Relaxed structures from a DFT study of an adlayer of SiCl on Ni/Si-terminated NiSi(010) (axes b < a < c)

They can include metastable forms and reference structures, such as a clean host or a free molecule. Learned potentials proposed many of the starting structures, and made any amorphous part.

A slab (Cl8Ni40Si48), relaxed in rev-vdW-DF2 with the first 32 atoms held:
96
Lattice="11.2008 0 0 -5.6004 10.3126 0 0 0 25" pbc="T T F"
Ni 1.742 0.04 6
Ni 7.342 0.04 6
Si -0.473 0.931 6
Si 5.128 0.931 6
Ni 1.058 2.618 6
Ni 6.659 2.618 6
Si 3.273 3.509 6
Si 8.873 3.509 6
Ni 1.742 5.196 6
Ni 7.343 5.196 6
Si -0.473 6.087 6
Si 5.128 6.087 6
Ni 1.058 7.774 6
Ni 6.659 7.774 6
Si -2.328 8.666 6
Si 3.273 8.666 6
Si 2.328 1.647 7.682
Si 7.928 1.647 7.682
Ni -1.058 2.538 7.682
Ni 4.542 2.538 7.682
Si 0.473 4.225 7.682
Si 6.073 4.225 7.682
Ni -1.742 5.117 7.682
Ni 3.858 5.117 7.682
Si -3.273 6.803 7.682
Si 2.328 6.803 7.682
Ni -1.058 7.695 7.682
Ni 4.542 7.695 7.682
Si 0.473 9.382 7.682
Si 6.073 9.382 7.682
Ni -1.742 10.273 7.682
Ni 3.858 10.273 7.682
Si -0.465 0.94 9.348
Si 5.136 0.941 9.348
Si 3.264 3.517 9.349
Si 8.864 3.517 9.348
Si -0.465 6.097 9.348
Si 5.135 6.096 9.347
Si -2.337 8.673 9.349
Si 3.263 8.673 9.348
Ni 1.738 0.048 9.367
Ni 7.338 0.048 9.367
Ni 1.061 2.629 9.363
Ni 6.661 2.629 9.364
Ni 1.738 5.204 9.367
Ni 7.338 5.204 9.367
Ni 1.06 7.785 9.364
Ni 6.661 7.785 9.363
Si 2.346 1.644 11.017
Si 7.947 1.644 11.018
Ni -1.062 2.53 11.013
Ni 4.539 2.53 11.015
Si 0.452 4.219 11.02
Si 6.052 4.219 11.02
Ni -1.739 5.112 11.014
Ni 3.862 5.113 11.014
Si -3.253 6.801 11.017
Si 2.346 6.8 11.018
Ni -1.062 7.686 11.014
Ni 4.538 7.686 11.013
Si 0.452 9.375 11.021
Si 6.051 9.375 11.019
Ni -1.739 10.269 11.013
Ni 3.861 10.269 11.014
Ni 1.602 0.029 12.723
Ni 7.206 0.029 12.726
Ni 1.194 2.608 12.724
Ni 6.793 2.61 12.724
Ni 1.603 5.184 12.726
Ni 7.205 5.187 12.725
Ni 1.193 7.764 12.725
Ni 6.795 7.766 12.723
Si -0.551 1.123 12.88
Si 5.052 1.119 12.88
Si 3.347 3.697 12.873
Si 8.946 3.697 12.872
Si -0.55 6.276 12.88
Si 5.052 6.279 12.88
Si -2.254 8.856 12.872
Si 3.346 8.851 12.872
Si 2.895 1.406 13.981
Si 8.494 1.412 13.984
Si -0.101 3.983 13.981
Si 5.501 3.988 13.981
Si -2.706 6.568 13.983
Si 2.894 6.564 13.983
Si -0.1 9.141 13.982
Si 5.5 9.142 13.98
Cl 2.813 1.553 16.041
Cl 8.411 1.552 16.045
Cl -0.023 4.124 16.042
Cl 5.579 4.126 16.042
Cl -2.788 6.71 16.044
Cl 2.812 6.708 16.044
Cl -0.021 9.281 16.043
Cl 5.577 9.283 16.041

A slab (Cl8Ni40Si48), relaxed in rev-vdW-DF2 with the first 32 atoms held:
96
Lattice="11.2008 0 0 -5.6004 10.3126 0 0 0 25" pbc="T T F"
Ni 1.742 0.04 6
Ni 7.342 0.04 6
Si -0.473 0.931 6
Si 5.128 0.931 6
Ni 1.058 2.618 6
Ni 6.659 2.618 6
Si 3.273 3.509 6
Si 8.873 3.509 6
Ni 1.742 5.196 6
Ni 7.343 5.196 6
Si -0.473 6.087 6
Si 5.128 6.087 6
Ni 1.058 7.774 6
Ni 6.659 7.774 6
Si -2.328 8.666 6
Si 3.273 8.666 6
Si 2.328 1.647 7.682
Si 7.928 1.647 7.682
Ni -1.058 2.538 7.682
Ni 4.542 2.538 7.682
Si 0.473 4.225 7.682
Si 6.073 4.225 7.682
Ni -1.742 5.117 7.682
Ni 3.858 5.117 7.682
Si -3.273 6.803 7.682
Si 2.328 6.803 7.682
Ni -1.058 7.695 7.682
Ni 4.542 7.695 7.682
Si 0.473 9.382 7.682
Si 6.073 9.382 7.682
Ni -1.742 10.273 7.682
Ni 3.858 10.273 7.682
Si 5.125 0.944 9.342
Ni 1.047 2.622 9.347
Ni 6.668 2.621 9.346
Si 3.258 3.531 9.336
Si 5.133 6.096 9.349
Si -2.357 8.677 9.336
Ni 7.346 0.041 9.367
Ni 1.726 0.051 9.374
Si -0.476 0.927 9.361
Si 8.886 3.522 9.364
Ni 1.742 5.218 9.383
Ni 7.348 5.204 9.362
Si -0.475 6.098 9.364
Ni 1.066 7.781 9.391
Ni 6.654 7.79 9.369
Si 3.284 8.673 9.362
Si 7.957 1.639 11.001
Si 2.343 1.683 11.004
Ni -1.047 2.514 11.04
Ni 4.548 2.55 10.993
Si 0.459 4.196 11.007
Si 6.097 4.188 11.002
Ni 3.868 5.127 11.049
Si -3.29 6.797 11.042
Ni -1.132 7.69 11.006
Ni 4.579 7.691 11.031
Si 0.378 9.411 10.963
Ni -1.773 10.285 11.017
Ni -1.724 5.108 11.06
Si 2.362 6.794 11.075
Si 6.079 9.375 11.083
Ni 3.887 10.261 11.084
Ni 1.011 7.835 12.526
Ni 1.595 5.187 12.648
Ni 7.169 0.043 12.703
Ni 1.717 0.066 12.726
Ni 1.221 2.63 12.746
Ni 6.813 2.582 12.727
Ni 7.271 5.15 12.694
Si 3.112 8.696 12.67
Si 5.047 1.133 12.839
Si 3.392 3.666 12.803
Si 5.134 6.065 12.756
Ni 6.777 7.764 12.81
Si -0.513 1.102 12.923
Si 8.982 3.654 12.912
Si -0.542 6.275 12.891
Si -2.238 8.816 12.881
Si 8.502 1.376 13.973
Si 2.967 1.477 13.989
Si 5.567 3.948 14.025
Si -0.067 3.993 13.994
Si -2.684 6.525 13.994
Si -0.097 9.146 13.965
Si 4.462 7.693 14.271
Si 5.988 9.514 14.304
Cl 8.477 1.439 16.044
Cl 3.098 1.761 16.032
Cl 0.109 4.244 16.044
Cl 0.071 9.156 16.022
Cl 5.729 4.177 16.071
Cl -2.782 6.71 16.058
Cl 3.762 7.28 16.173
Cl -4.934 9.83 16.322

A slab (Cl8Ni40Si48), relaxed in rev-vdW-DF2 with the first 32 atoms held:
96
Lattice="11.2008 0 0 -5.6004 10.3126 0 0 0 25" pbc="T T F"
Ni 1.742 0.04 6
Ni 7.342 0.04 6
Si -0.473 0.931 6
Si 5.128 0.931 6
Ni 1.058 2.618 6
Ni 6.659 2.618 6
Si 3.273 3.509 6
Si 8.873 3.509 6
Ni 1.742 5.196 6
Ni 7.343 5.196 6
Si -0.473 6.087 6
Si 5.128 6.087 6
Ni 1.058 7.774 6
Ni 6.659 7.774 6
Si -2.328 8.666 6
Si 3.273 8.666 6
Si 2.328 1.647 7.682
Si 7.928 1.647 7.682
Ni -1.058 2.538 7.682
Ni 4.542 2.538 7.682
Si 0.473 4.225 7.682
Si 6.073 4.225 7.682
Ni -1.742 5.117 7.682
Ni 3.858 5.117 7.682
Si -3.273 6.803 7.682
Si 2.328 6.803 7.682
Ni -1.058 7.695 7.682
Ni 4.542 7.695 7.682
Si 0.473 9.382 7.682
Si 6.073 9.382 7.682
Ni -1.742 10.273 7.682
Ni 3.858 10.273 7.682
Si -0.46 0.95 9.346
Si -0.432 6.102 9.323
Si -2.335 8.684 9.33
Ni 7.349 0.049 9.353
Ni 1.736 0.053 9.355
Si 5.109 0.973 9.355
Ni 1.066 2.633 9.367
Ni 6.652 2.638 9.38
Si 3.289 3.489 9.379
Si 8.89 3.525 9.363
Ni 1.765 5.189 9.352
Ni 7.322 5.189 9.388
Si 5.099 6.096 9.369
Ni 1.074 7.799 9.42
Ni 6.641 7.78 9.352
Si 3.289 8.669 9.372
Si 8.018 1.653 10.943
Si -3.208 6.817 10.927
Si 0.499 4.253 11.033
Ni -1.671 5.13 10.989
Ni 3.825 5.084 11.045
Si 2.359 6.758 11.033
Ni -1.057 7.722 11.008
Si 6.083 9.373 11.024
Si 0.412 9.459 11.004
Ni -1.791 10.293 11.008
Ni 3.92 10.255 11.018
Si 2.273 1.623 11.069
Ni -1.037 2.541 11.059
Si 6.011 4.2 11.063
Ni 4.515 7.668 11.111
Ni 4.498 2.533 11.167
Ni 7.358 0.11 12.546
Ni 7.378 5.228 12.492
Ni 1.046 7.807 12.488
Ni 6.858 2.622 12.614
Si 5.262 0.949 12.661
Ni 1.027 2.623 12.716
Si 5.276 6.072 12.71
Ni 6.776 7.747 12.658
Si -2.285 8.652 12.733
Ni 1.614 5.226 12.83
Si -0.607 6.258 12.836
Ni -3.98 10.303 12.815
Si 10.626 1.034 12.916
Si 3.235 3.456 12.879
Si 8.956 3.703 12.856
Si 3.31 8.843 12.885
Si 8.48 1.42 13.961
Si -0.177 4.058 13.998
Si -2.791 6.525 13.989
Si 5.47 9.049 13.97
Si 2.246 7.085 14.222
Si 2.299 1.7 14.331
Si 3.766 5.266 14.279
Si -1.689 10.265 14.274
Cl 8.201 1.54 16.009
Cl -0.266 4.36 16.045
Cl -3.041 6.601 16.032
Cl 5.438 9.087 16.045
Cl 1.645 7.554 16.133
Cl 4.269 4.865 16.249
Cl -1.111 9.841 16.212
Cl 1.885 1.883 16.341

A slab (Cl9Ni40Si49), relaxed in rev-vdW-DF2 with the first 32 atoms held:
98
Lattice="11.2008 0 0 -5.6004 10.3126 0 0 0 25" pbc="T T F"
Ni 1.742 0.04 6
Ni 7.342 0.04 6
Si -0.473 0.931 6
Si 5.128 0.931 6
Ni 1.058 2.618 6
Ni 6.659 2.618 6
Si 3.273 3.509 6
Si 8.873 3.509 6
Ni 1.742 5.196 6
Ni 7.343 5.196 6
Si -0.473 6.087 6
Si 5.128 6.087 6
Ni 1.058 7.774 6
Ni 6.659 7.774 6
Si -2.328 8.666 6
Si 3.273 8.666 6
Si 2.328 1.647 7.682
Si 7.928 1.647 7.682
Ni -1.058 2.538 7.682
Ni 4.542 2.538 7.682
Si 0.473 4.225 7.682
Si 6.073 4.225 7.682
Ni -1.742 5.117 7.682
Ni 3.858 5.117 7.682
Si -3.273 6.803 7.682
Si 2.328 6.803 7.682
Ni -1.058 7.695 7.682
Ni 4.542 7.695 7.682
Si 0.473 9.382 7.682
Si 6.073 9.382 7.682
Ni -1.742 10.273 7.682
Ni 3.858 10.273 7.682
Si -0.454 0.928 9.339
Si 5.135 0.939 9.34
Ni 6.66 2.622 9.34
Si 3.263 3.534 9.339
Si 8.866 3.524 9.342
Ni 1.738 0.036 9.377
Ni 7.352 0.025 9.372
Ni 1.054 2.636 9.355
Ni 1.741 5.222 9.365
Ni 7.344 5.217 9.357
Si -0.478 6.102 9.359
Si 5.117 6.122 9.362
Ni 1.06 7.777 9.369
Ni 6.653 7.789 9.38
Si -2.338 8.663 9.35
Si 3.293 8.651 9.385
Si 7.961 1.639 10.982
Si 2.371 1.68 10.978
Ni -1.051 2.523 10.997
Ni 4.555 2.553 10.995
Si 0.454 4.232 11.017
Si 6.101 4.194 10.993
Ni -1.749 5.113 11.031
Ni 3.853 5.129 11.044
Ni -1.102 7.685 11.043
Si 0.406 9.381 10.986
Ni -1.751 10.278 11.001
Ni 3.893 10.27 11.037
Si -3.306 6.81 11.072
Si 2.311 6.794 11.071
Si 6.077 9.356 11.071
Ni 4.528 7.695 11.153
Ni 7.173 0.042 12.695
Ni 1.74 0.076 12.671
Ni 1.198 2.61 12.68
Ni 6.819 2.572 12.7
Ni 7.296 5.14 12.691
Si 5.186 6.011 12.71
Ni 1.045 7.785 12.702
Si 5.046 1.136 12.832
Ni 1.595 5.154 12.773
Si 3.165 8.789 12.757
Si -0.538 1.124 12.868
Si 8.983 3.631 12.857
Si 3.398 3.736 12.873
Si -0.598 6.216 12.869
Ni 6.754 7.769 12.891
Si -2.242 8.801 12.871
Si 8.484 1.362 13.971
Si 2.95 1.531 13.955
Si -0.1 3.897 13.995
Si 5.609 3.912 14.024
Si -2.69 6.526 14.029
Si -0.143 9.215 13.991
Si 5.963 9.606 14.242
Si 2.207 6.633 14.313
Si 4.614 7.597 14.355
Cl 8.414 1.351 16.035
Cl 3.033 1.917 15.987
Cl -0.178 9.542 16.03
Cl -0.163 3.811 16.059
Cl 5.823 3.99 16.07
Cl -2.687 6.673 16.094
Cl -5.032 10.153 16.214
Cl 1.595 6.714 16.279
Cl 4.858 7.2 16.391

A slab (Cl9Ni40Si49), relaxed in rev-vdW-DF2 with the first 32 atoms held:
98
Lattice="11.2008 0 0 -5.6004 10.3126 0 0 0 25" pbc="T T F"
Ni 1.742 0.04 6
Ni 7.342 0.04 6
Si -0.473 0.931 6
Si 5.128 0.931 6
Ni 1.058 2.618 6
Ni 6.659 2.618 6
Si 3.273 3.509 6
Si 8.873 3.509 6
Ni 1.742 5.196 6
Ni 7.343 5.196 6
Si -0.473 6.087 6
Si 5.128 6.087 6
Ni 1.058 7.774 6
Ni 6.659 7.774 6
Si -2.328 8.666 6
Si 3.273 8.666 6
Si 2.328 1.647 7.682
Si 7.928 1.647 7.682
Ni -1.058 2.538 7.682
Ni 4.542 2.538 7.682
Si 0.473 4.225 7.682
Si 6.073 4.225 7.682
Ni -1.742 5.117 7.682
Ni 3.858 5.117 7.682
Si -3.273 6.803 7.682
Si 2.328 6.803 7.682
Ni -1.058 7.695 7.682
Ni 4.542 7.695 7.682
Si 0.473 9.382 7.682
Si 6.073 9.382 7.682
Ni -1.742 10.273 7.682
Ni 3.858 10.273 7.682
Si 3.25 3.515 9.34
Si 5.148 6.102 9.329
Si -2.352 8.685 9.33
Ni 1.731 0.059 9.359
Ni 7.347 0.06 9.364
Si -0.502 0.938 9.388
Si 5.109 0.952 9.357
Ni 1.035 2.611 9.357
Ni 6.673 2.613 9.369
Si 8.908 3.496 9.395
Ni 1.73 5.207 9.428
Ni 7.364 5.183 9.362
Si -0.475 6.097 9.357
Ni 1.058 7.8 9.36
Ni 6.66 7.792 9.354
Si 3.299 8.707 9.358
Si 2.293 1.673 11.047
Ni 4.503 2.545 11.029
Si 0.417 4.153 11.014
Si 6.037 4.207 10.968
Ni 3.879 5.145 10.998
Si -3.283 6.802 11.014
Si 2.419 6.893 10.987
Ni -1.119 7.686 10.989
Ni 4.605 7.711 11.022
Si 0.388 9.415 10.962
Ni -1.779 10.278 11.037
Si 7.921 1.619 11.07
Ni -1.723 5.109 11.079
Si -5.068 9.357 11.063
Ni 3.886 10.275 11.149
Ni -1.076 2.494 11.167
Ni 1.754 5.224 12.409
Ni 1.046 7.821 12.503
Ni 1.775 0.033 12.72
Ni 6.66 2.597 12.708
Ni 7.211 5.178 12.671
Si 3.14 8.712 12.686
Ni 7.129 0.01 12.761
Si 4.981 1.068 12.846
Si 8.767 3.592 12.781
Si 3.391 3.675 12.816
Si 5.07 6.095 12.756
Ni 6.803 7.719 12.811
Si -0.417 0.82 12.862
Ni 1.162 2.634 12.863
Si -0.523 6.276 12.857
Si -2.221 8.76 12.877
Si 2.954 1.484 14.025
Si 5.504 4.01 14.032
Si -2.671 6.447 13.982
Si -0.1 9.045 13.979
Si 0.586 4.539 14.163
Si 7.849 1.441 14.316
Si -0.89 2.624 14.334
Si 4.447 7.708 14.31
Si -5.07 9.384 14.342
Cl 1.301 5.091 16.009
Cl -0.034 8.848 16.033
Cl 3.115 1.761 16.069
Cl 5.534 4.419 16.054
Cl -2.636 6.368 16.052
Cl 7.265 1.519 16.295
Cl 3.762 7.519 16.253
Cl -4.556 9.504 16.335
Cl -0.716 2.365 16.4

A slab (Cl9Ni40Si49), relaxed in rev-vdW-DF2 with the first 32 atoms held:
98
Lattice="11.2008 0 0 -5.6004 10.3126 0 0 0 25" pbc="T T F"
Ni 1.742 0.04 6
Ni 7.342 0.04 6
Si -0.473 0.931 6
Si 5.128 0.931 6
Ni 1.058 2.618 6
Ni 6.659 2.618 6
Si 3.273 3.509 6
Si 8.873 3.509 6
Ni 1.742 5.196 6
Ni 7.343 5.196 6
Si -0.473 6.087 6
Si 5.128 6.087 6
Ni 1.058 7.774 6
Ni 6.659 7.774 6
Si -2.328 8.666 6
Si 3.273 8.666 6
Si 2.328 1.647 7.682
Si 7.928 1.647 7.682
Ni -1.058 2.538 7.682
Ni 4.542 2.538 7.682
Si 0.473 4.225 7.682
Si 6.073 4.225 7.682
Ni -1.742 5.117 7.682
Ni 3.858 5.117 7.682
Si -3.273 6.803 7.682
Si 2.328 6.803 7.682
Ni -1.058 7.695 7.682
Ni 4.542 7.695 7.682
Si 0.473 9.382 7.682
Si 6.073 9.382 7.682
Ni -1.742 10.273 7.682
Ni 3.858 10.273 7.682
Si -0.466 0.949 9.347
Si 5.157 0.929 9.332
Si 3.256 3.533 9.338
Si -2.363 8.668 9.326
Ni 7.351 0.035 9.38
Ni 1.736 0.052 9.363
Ni 1.058 2.648 9.379
Ni 6.675 2.63 9.361
Si 8.891 3.541 9.362
Ni 1.738 5.217 9.37
Ni 7.347 5.205 9.359
Si -0.466 6.081 9.363
Si 5.118 6.095 9.355
Ni 1.058 7.772 9.373
Ni 6.637 7.782 9.351
Si 3.253 8.646 9.352
Si 2.364 1.644 10.99
Si 7.98 1.655 11.001
Ni 4.56 2.531 10.974
Ni -1.031 2.553 11.021
Si 6.077 4.218 11.016
Ni 3.865 5.115 11.027
Si -3.302 6.787 11.011
Ni -1.096 7.706 10.981
Ni 4.507 7.694 11.035
Si 0.455 9.337 11.023
Si 6.034 9.379 11.003
Ni -1.731 10.266 10.99
Ni 3.854 10.254 11.004
Si 0.516 4.263 11.107
Ni -1.703 5.13 11.106
Si 2.279 6.775 11.115
Ni 1.632 0.042 12.681
Ni 1.194 2.594 12.694
Ni 6.844 2.595 12.717
Ni 6.717 7.785 12.695
Ni 1.61 10.31 12.691
Si -0.545 1.093 12.836
Si 5.067 1.161 12.827
Si 3.461 3.596 12.835
Ni 1.808 5.137 12.834
Ni 7.224 5.164 12.75
Si 5.069 6.191 12.805
Si 8.987 3.671 12.897
Si -0.945 6.479 12.883
Si -2.248 8.837 12.851
Si 3.362 8.868 12.899
Ni 1.141 7.687 12.987
Si 2.906 1.406 13.962
Si 8.481 1.351 13.977
Si 5.586 3.947 14.016
Si 5.547 9.208 13.996
Si -0.118 9.305 14.007
Si -3.02 6.687 14.104
Si 3.112 6.678 14.072
Si -0.117 3.727 14.151
Si 0.637 6.052 14.575
Cl 8.243 1.359 16.026
Cl 2.922 1.623 16.015
Cl -0.121 9.614 16.047
Cl 5.725 9.592 16.02
Cl -0.171 3.109 16.135
Cl 5.687 4.026 16.077
Cl -3.054 6.92 16.147
Cl 3.583 6.882 16.091
Cl 0.36 6.366 16.581

A slab (Cl9Ni40Si49), relaxed in rev-vdW-DF2 with the first 32 atoms held:
98
Lattice="11.2008 0 0 -5.6004 10.3126 0 0 0 25" pbc="T T F"
Ni 1.742 0.04 6
Ni 7.342 0.04 6
Si -0.473 0.931 6
Si 5.128 0.931 6
Ni 1.058 2.618 6
Ni 6.659 2.618 6
Si 3.273 3.509 6
Si 8.873 3.509 6
Ni 1.742 5.196 6
Ni 7.343 5.196 6
Si -0.473 6.087 6
Si 5.128 6.087 6
Ni 1.058 7.774 6
Ni 6.659 7.774 6
Si -2.328 8.666 6
Si 3.273 8.666 6
Si 2.328 1.647 7.682
Si 7.928 1.647 7.682
Ni -1.058 2.538 7.682
Ni 4.542 2.538 7.682
Si 0.473 4.225 7.682
Si 6.073 4.225 7.682
Ni -1.742 5.117 7.682
Ni 3.858 5.117 7.682
Si -3.273 6.803 7.682
Si 2.328 6.803 7.682
Ni -1.058 7.695 7.682
Ni 4.542 7.695 7.682
Si 0.473 9.382 7.682
Si 6.073 9.382 7.682
Ni -1.742 10.273 7.682
Ni 3.858 10.273 7.682
Si -0.466 6.095 9.34
Si 5.147 6.084 9.339
Ni 1.059 7.778 9.34
Si -2.337 8.691 9.339
Si 3.265 8.68 9.342
Ni 1.741 0.066 9.364
Ni 7.344 0.06 9.357
Si -0.479 0.946 9.359
Si 5.117 0.966 9.363
Ni 1.06 2.62 9.369
Ni 6.653 2.632 9.381
Si 3.293 3.495 9.385
Si 8.862 3.506 9.351
Ni 1.751 5.181 9.372
Ni 7.338 5.192 9.377
Ni 6.654 7.792 9.355
Ni -1.103 2.529 11.044
Si 0.406 4.224 10.986
Ni -1.751 5.121 11.001
Ni 3.892 5.113 11.037
Si -3.229 6.837 10.979
Si 2.361 6.796 10.982
Ni -1.045 7.709 10.995
Ni 4.549 7.679 10.997
Si 0.5 9.35 10.992
Si 6.054 9.389 11.016
Ni -1.749 10.285 11.045
Ni 3.85 10.27 11.031
Si 2.309 1.638 11.071
Si 7.893 1.653 11.072
Si 6.076 4.199 11.071
Ni 4.526 2.538 11.154
Si 5.185 0.854 12.709
Ni 1.043 2.629 12.703
Ni 1.57 5.198 12.696
Ni 7.338 5.232 12.671
Ni 1.217 7.728 12.699
Ni 6.796 7.765 12.679
Ni 1.694 10.296 12.692
Si 3.163 3.632 12.756
Si -0.556 6.292 12.832
Ni -4.007 10.309 12.773
Si 10.6 1.06 12.871
Ni 6.752 2.612 12.892
Si 8.956 3.645 12.871
Si 5.061 6.279 12.869
Si 3.38 8.787 12.855
Si -2.204 8.892 12.873
Si 8.508 1.37 14.03
Si -0.146 4.058 13.992
Si 2.881 6.517 13.972
Si -2.654 6.687 13.956
Si 0.007 9.068 14.023
Si 5.497 9.052 13.995
Si 5.96 4.447 14.243
Si 2.203 1.476 14.314
Si 4.61 2.439 14.355
Cl -0.178 4.387 16.032
Cl 2.811 6.508 16.036
Cl -2.574 7.073 15.988
Cl 8.51 1.518 16.096
Cl 5.433 8.967 16.058
Cl 0.22 9.142 16.07
Cl 6.167 4.989 16.216
Cl 1.588 1.556 16.279
Cl 4.853 2.036 16.39

A slab (Cl10Ni40Si50), relaxed in rev-vdW-DF2 with the first 32 atoms held:
100
Lattice="11.2008 0 0 -5.6004 10.3126 0 0 0 25" pbc="T T F"
Ni 1.742 0.04 6
Ni 7.342 0.04 6
Si -0.473 0.931 6
Si 5.128 0.931 6
Ni 1.058 2.618 6
Ni 6.659 2.618 6
Si 3.273 3.509 6
Si 8.873 3.509 6
Ni 1.742 5.196 6
Ni 7.343 5.196 6
Si -0.473 6.087 6
Si 5.128 6.087 6
Ni 1.058 7.774 6
Ni 6.659 7.774 6
Si -2.328 8.666 6
Si 3.273 8.666 6
Si 2.328 1.647 7.682
Si 7.928 1.647 7.682
Ni -1.058 2.538 7.682
Ni 4.542 2.538 7.682
Si 0.473 4.225 7.682
Si 6.073 4.225 7.682
Ni -1.742 5.117 7.682
Ni 3.858 5.117 7.682
Si -3.273 6.803 7.682
Si 2.328 6.803 7.682
Ni -1.058 7.695 7.682
Ni 4.542 7.695 7.682
Si 0.473 9.382 7.682
Si 6.073 9.382 7.682
Ni -1.742 10.273 7.682
Ni 3.858 10.273 7.682
Si 3.266 3.492 9.347
Si -0.457 6.082 9.343
Si 5.141 6.102 9.328
Ni 1.046 7.798 9.345
Si 3.273 8.719 9.341
Ni 1.74 0.06 9.375
Ni 7.34 0.069 9.386
Si -0.493 0.932 9.386
Si 5.113 0.942 9.364
Ni 1.053 2.619 9.383
Ni 6.66 2.613 9.372
Si 8.87 3.501 9.355
Ni 1.741 5.179 9.353
Ni 7.353 5.196 9.38
Ni 6.657 7.801 9.353
Si -2.329 8.695 9.35
Si 2.352 6.795 10.928
Ni 4.52 2.519 11.049
Si 5.999 4.221 10.965
Ni -1.716 5.107 11.048
Ni 3.85 5.114 10.989
Si -3.247 6.823 10.993
Ni -1.062 7.681 11
Ni 4.567 7.731 10.987
Si 0.465 9.381 11.03
Si 7.909 1.635 11.101
Si 2.315 1.664 11.065
Ni -1.065 2.542 11.058
Si 0.474 4.206 11.064
Si -5.089 9.377 11.059
Ni -1.731 10.278 11.08
Ni 3.871 10.296 11.167
Ni 7.177 5.215 12.638
Ni 1.119 7.706 12.595
Ni 6.63 2.633 12.729
Si 8.731 3.592 12.686
Ni 1.771 5.198 12.662
Si 3.232 8.588 12.665
Ni 1.712 0.034 12.759
Si -0.393 0.986 12.802
Si -0.558 6.226 12.848
Si 5.068 6.296 12.763
Ni 6.821 7.75 12.762
Si 5.003 1.03 12.897
Ni 1.202 2.653 12.888
Si 3.414 3.635 12.864
Si -2.222 8.78 12.862
Ni 1.598 10.236 12.871
Si 3.01 6.545 13.949
Si 5.501 4.145 13.99
Si -2.7 6.451 13.968
Si -0.118 8.941 14.007
Si 2.933 1.423 14.07
Si -0.964 2.822 14.275
Si 6.073 9.153 14.326
Si 0.541 4.587 14.356
Si 3.647 10.182 14.396
Si 7.355 1.537 14.495
Cl 5.621 4.495 16.017
Cl -2.642 6.274 16.026
Cl 3.289 6.775 15.967
Cl 2.893 1.792 16.112
Cl -0.118 8.639 16.054
Cl 6.45 1.417 16.337
Cl 9.715 2.68 16.297
Cl -4.473 9.211 16.287
Cl 0.811 4.939 16.362
Cl 3.485 9.827 16.452

A slab (Cl10Ni40Si50), relaxed in rev-vdW-DF2 with the first 32 atoms held:
100
Lattice="11.2008 0 0 -5.6004 10.3126 0 0 0 25" pbc="T T F"
Ni 1.742 0.04 6
Ni 7.342 0.04 6
Si -0.473 0.931 6
Si 5.128 0.931 6
Ni 1.058 2.618 6
Ni 6.659 2.618 6
Si 3.273 3.509 6
Si 8.873 3.509 6
Ni 1.742 5.196 6
Ni 7.343 5.196 6
Si -0.473 6.087 6
Si 5.128 6.087 6
Ni 1.058 7.774 6
Ni 6.659 7.774 6
Si -2.328 8.666 6
Si 3.273 8.666 6
Si 2.328 1.647 7.682
Si 7.928 1.647 7.682
Ni -1.058 2.538 7.682
Ni 4.542 2.538 7.682
Si 0.473 4.225 7.682
Si 6.073 4.225 7.682
Ni -1.742 5.117 7.682
Ni 3.858 5.117 7.682
Si -3.273 6.803 7.682
Si 2.328 6.803 7.682
Ni -1.058 7.695 7.682
Ni 4.542 7.695 7.682
Si 0.473 9.382 7.682
Si 6.073 9.382 7.682
Ni -1.742 10.273 7.682
Ni 3.858 10.273 7.682
Si 5.133 0.933 9.35
Ni 1.04 2.586 9.345
Si 3.256 3.499 9.334
Si 8.843 3.482 9.346
Si -0.445 6.107 9.317
Si 5.144 6.137 9.342
Ni 1.077 7.809 9.346
Si -2.342 8.689 9.339
Ni 1.711 0.04 9.374
Ni 7.35 0.062 9.387
Si 10.688 0.9 9.403
Ni 6.666 2.61 9.371
Ni 1.743 5.2 9.367
Ni 7.34 5.206 9.362
Ni 6.655 7.821 9.374
Si 3.315 8.722 9.391
Si 0.392 4.177 10.93
Ni -1.764 5.113 10.938
Ni 3.856 5.129 10.948
Si 2.37 1.64 10.982
Ni -1.097 2.498 11.045
Ni 4.556 2.533 11.004
Si 6.017 4.23 10.968
Si -3.241 6.829 10.99
Si 2.377 6.829 10.957
Ni -1.042 7.687 10.971
Si 0.455 9.38 11.011
Ni -1.744 10.262 11.031
Si 7.909 1.626 11.131
Ni 4.556 7.737 11.107
Si 6.093 9.391 11.139
Ni 3.867 10.284 11.229
Ni 1.616 5.162 12.524
Ni 7.202 5.192 12.618
Ni 1.254 2.645 12.665
Ni 1.163 7.704 12.653
Ni 1.712 0.047 12.803
Ni 7.08 0.005 12.816
Ni 6.694 2.649 12.766
Si 3.377 3.72 12.795
Si 8.887 3.673 12.79
Si -0.559 6.217 12.773
Si 5.061 6.302 12.838
Ni 6.893 7.734 12.79
Si -2.186 8.792 12.83
Si -0.394 1.121 12.867
Si 4.971 1.099 12.855
Si 3.231 8.762 12.939
Si -0.129 3.967 13.859
Si -2.668 6.421 13.948
Si 2.86 6.413 13.887
Si 2.896 1.54 14.021
Si 5.48 4.112 13.967
Si -0.098 8.987 14.013
Si 7.401 1.472 14.54
Si -4.641 9.094 14.562
Si 9.647 1.121 14.963
Si 4.297 9.166 15.078
Cl 0.055 4.451 15.848
Cl 2.664 6.088 15.899
Cl 2.891 2.031 16.025
Cl 5.569 4.534 15.983
Cl -2.689 6.146 15.989
Cl -0.085 8.64 16.05
Cl 6.547 1.444 16.422
Cl -3.679 9.189 16.391
Cl -0.859 1.685 16.831
Cl 3.968 8.623 17.046
